Relaxed surfaces of NbIr3Au2 (P-3m1)

Miller indices refer to the conventional cell with roughly a = 5.6 Å, c = 13.9 Å. A slab's termination, or an adsorbate's site, needn't be the most stable one. Unless it was free, the lattice is the bulk crystal's, which may come from another functional.

A (0001) slab (8 Au, 12 Ir and 4 Nb atoms), relaxed in r2SCAN:
24
Lattice="5.5863 0 0 -2.7932 4.8379 0 0 0 26.3058" pbc="T T F"
Au 0 3.225 7.337
Au 1.392 0.804 7.453
Au 4.194 0.804 7.453
Au 2.793 3.23 7.453
Nb 0 0 9.858
Ir -1.39 2.423 9.874
Ir 1.39 2.423 9.874
Ir 0 4.83 9.874
Nb 2.793 1.613 11.939
Ir 0 1.588 12.024
Ir -1.418 4.044 12.024
Ir 1.418 4.044 12.024
Ir 1.376 0.794 14.282
Ir 4.211 0.794 14.282
Ir 2.793 3.25 14.282
Nb 0 3.225 14.367
Nb 0 0 16.448
Ir 2.793 0.008 16.432
Ir 1.403 2.415 16.432
Ir 4.183 2.415 16.432
Au 0 1.608 18.852
Au -1.401 4.034 18.852
Au 1.401 4.034 18.852
Au 2.793 1.613 18.969

A (0001) slab with H added as an adsorbate (24 Au, 1 H, 36 Ir and 12 Nb atoms), relaxed in r2SCAN with the first 36 atoms held:
73
Lattice="0 9.6758 0 -8.3795 4.8379 0 0 0 26.3058" pbc="T T F"
Au -5.586 3.225 6.087
Au 0 3.225 6.087
Au -2.793 8.063 6.087
Au -1.392 0.804 6.203
Au -2.793 3.23 6.203
Au -6.987 5.642 6.203
Au -4.186 5.642 6.203
Au -1.401 5.642 6.203
Au -5.586 8.068 6.203
Au 0 8.068 6.203
Au -6.979 10.48 6.203
Au -4.194 10.48 6.203
Nb 0 0 8.608
Ir -4.197 2.423 8.624
Ir -1.39 2.423 8.624
Ir -5.586 4.83 8.624
Nb -2.793 4.838 8.608
Ir 0 4.83 8.624
Ir -6.99 7.261 8.624
Ir -4.183 7.261 8.624
Ir -1.403 7.261 8.624
Nb -5.586 9.676 8.608
Ir -2.793 9.668 8.624
Ir -6.976 12.099 8.624
Nb -2.793 1.613 10.689
Nb -5.586 6.451 10.689
Nb 0 6.451 10.689
Ir 0 1.588 10.774
Ir -7.004 4.044 10.774
Ir -4.169 4.044 10.774
Ir -1.418 4.044 10.774
Ir -2.793 6.426 10.774
Ir -6.962 8.882 10.774
Ir -4.211 8.882 10.774
Ir -1.376 8.882 10.774
Ir -5.586 11.264 10.774
Ir -1.376 0.796 13.029
Ir -2.791 3.246 13.029
Ir -7.004 5.629 13.036
Ir -4.179 5.638 13.029
Ir -1.414 5.632 13.029
Ir -5.584 8.089 13.036
Ir -6.963 10.469 13.029
Ir -4.205 10.471 13.029
Ir -8.378 12.92 13.029
Nb -0.003 3.227 13.125
Nb -2.794 8.069 13.124
Nb -5.592 12.898 13.124
Nb -0.006 0.009 15.197
Ir -1.408 2.439 15.197
Ir -5.586 4.848 15.184
Nb -2.779 4.83 15.181
Ir -0.023 4.838 15.197
Ir -6.986 7.259 15.186
Ir -4.198 7.252 15.184
Ir -1.385 7.253 15.184
Nb -5.598 9.677 15.197
Ir -2.795 9.686 15.189
Ir -6.992 12.091 15.189
Ir -4.18 12.087 15.184
Au -6.97 4.027 17.607
Au -4.169 4.024 17.576
Au -8.362 6.431 17.587
Au -2.776 6.436 17.576
Au -6.957 8.864 17.587
Au -4.179 8.861 17.607
Au -1.381 8.866 17.608
Au -5.575 11.276 17.608
Au -1.341 4 17.725
Au -5.568 6.44 17.718
Au -8.364 11.291 17.704
Au -2.788 11.273 17.704
H -1.324 3.99 19.337

A (0001) slab with H added as an adsorbate (24 Au, 1 H, 36 Ir and 12 Nb atoms), relaxed in r2SCAN with the first 36 atoms held:
73
Lattice="0 9.6758 0 -8.3795 4.8379 0 0 0 26.3058" pbc="T T F"
Au -5.586 3.225 6.087
Au 0 3.225 6.087
Au -2.793 8.063 6.087
Au -1.392 0.804 6.203
Au -2.793 3.23 6.203
Au -6.987 5.642 6.203
Au -4.186 5.642 6.203
Au -1.401 5.642 6.203
Au -5.586 8.068 6.203
Au 0 8.068 6.203
Au -6.979 10.48 6.203
Au -4.194 10.48 6.203
Nb 0 0 8.608
Ir -4.197 2.423 8.624
Ir -1.39 2.423 8.624
Ir -5.586 4.83 8.624
Nb -2.793 4.838 8.608
Ir 0 4.83 8.624
Ir -6.99 7.261 8.624
Ir -4.183 7.261 8.624
Ir -1.403 7.261 8.624
Nb -5.586 9.676 8.608
Ir -2.793 9.668 8.624
Ir -6.976 12.099 8.624
Nb -2.793 1.613 10.689
Nb -5.586 6.451 10.689
Nb 0 6.451 10.689
Ir 0 1.588 10.774
Ir -7.004 4.044 10.774
Ir -4.169 4.044 10.774
Ir -1.418 4.044 10.774
Ir -2.793 6.426 10.774
Ir -6.962 8.882 10.774
Ir -4.211 8.882 10.774
Ir -1.376 8.882 10.774
Ir -5.586 11.264 10.774
Ir -1.378 0.796 13.034
Ir -2.794 3.248 13.029
Ir -7.002 5.633 13.034
Ir -4.17 5.633 13.029
Ir -1.416 5.632 13.029
Ir -5.586 8.086 13.029
Ir 0 8.085 13.034
Ir -6.964 10.47 13.029
Ir -4.21 10.471 13.029
Nb -5.584 3.224 13.125
Nb 0 3.228 13.125
Nb -2.796 8.062 13.125
Nb 0 0 15.168
Ir -4.185 2.416 15.187
Ir -1.4 2.413 15.193
Ir -5.59 4.844 15.193
Nb -2.793 4.838 15.186
Ir 0 4.844 15.187
Ir -6.979 7.25 15.193
Ir -4.195 7.254 15.187
Ir -1.389 7.257 15.193
Nb -5.586 9.676 15.186
Ir -2.789 9.682 15.193
Ir -6.99 12.095 15.193
Au 0 1.616 17.622
Au -6.98 4.03 17.622
Au -4.186 4.039 17.605
Au -1.404 4.031 17.605
Au -2.789 6.444 17.605
Au -6.975 8.869 17.605
Au -4.193 8.877 17.605
Au -1.4 8.868 17.622
Au -5.591 11.282 17.605
Au -2.81 1.622 17.7
Au 0 6.431 17.7
Au -5.57 6.46 17.7
H 0 0 18.676

A (0001) slab with H added as an adsorbate (24 Au, 1 H, 36 Ir and 12 Nb atoms), relaxed in r2SCAN with the first 36 atoms held:
73
Lattice="0 9.6758 0 -8.3795 4.8379 0 0 0 26.3058" pbc="T T F"
Au -5.586 3.225 6.087
Au 0 3.225 6.087
Au -2.793 8.063 6.087
Au -1.392 0.804 6.203
Au -2.793 3.23 6.203
Au -6.987 5.642 6.203
Au -4.186 5.642 6.203
Au -1.401 5.642 6.203
Au -5.586 8.068 6.203
Au 0 8.068 6.203
Au -6.979 10.48 6.203
Au -4.194 10.48 6.203
Nb 0 0 8.608
Ir -4.197 2.423 8.624
Ir -1.39 2.423 8.624
Ir -5.586 4.83 8.624
Nb -2.793 4.838 8.608
Ir 0 4.83 8.624
Ir -6.99 7.261 8.624
Ir -4.183 7.261 8.624
Ir -1.403 7.261 8.624
Nb -5.586 9.676 8.608
Ir -2.793 9.668 8.624
Ir -6.976 12.099 8.624
Nb -2.793 1.613 10.689
Nb -5.586 6.451 10.689
Nb 0 6.451 10.689
Ir 0 1.588 10.774
Ir -7.004 4.044 10.774
Ir -4.169 4.044 10.774
Ir -1.418 4.044 10.774
Ir -2.793 6.426 10.774
Ir -6.962 8.882 10.774
Ir -4.211 8.882 10.774
Ir -1.376 8.882 10.774
Ir -5.586 11.264 10.774
Ir -1.374 0.798 13.033
Ir -2.792 3.244 13.031
Ir -7.002 5.635 13.032
Ir -4.173 5.636 13.031
Ir -1.416 5.633 13.029
Ir -5.583 8.087 13.033
Ir -6.96 10.473 13.03
Ir -4.207 10.47 13.032
Ir -8.376 12.926 13.03
Nb -0.001 3.224 13.124
Nb -2.795 8.063 13.124
Nb -5.592 12.898 13.124
Ir -1.409 2.431 15.203
Ir -5.593 4.846 15.186
Nb -2.8 4.834 15.168
Ir -0.002 4.842 15.181
Ir -4.185 7.24 15.203
Ir -6.977 7.255 15.19
Ir -1.394 7.253 15.181
Nb -5.591 9.672 15.192
Ir -2.792 9.682 15.19
Nb -0.006 9.674 15.192
Ir -7.002 12.084 15.195
Ir -4.186 12.085 15.186
Au 0 1.602 17.608
Au -4.199 4.026 17.581
Au -1.4 4.008 17.6
Au -2.816 6.459 17.6
Au -6.976 8.871 17.594
Au -4.199 8.875 17.608
Au -1.392 8.875 17.594
Au -5.596 11.281 17.6
Au -6.994 13.703 17.6
Au -5.599 6.445 17.713
Au -2.805 11.28 17.713
Au -8.356 11.302 17.857
H -1.441 5.619 18.655
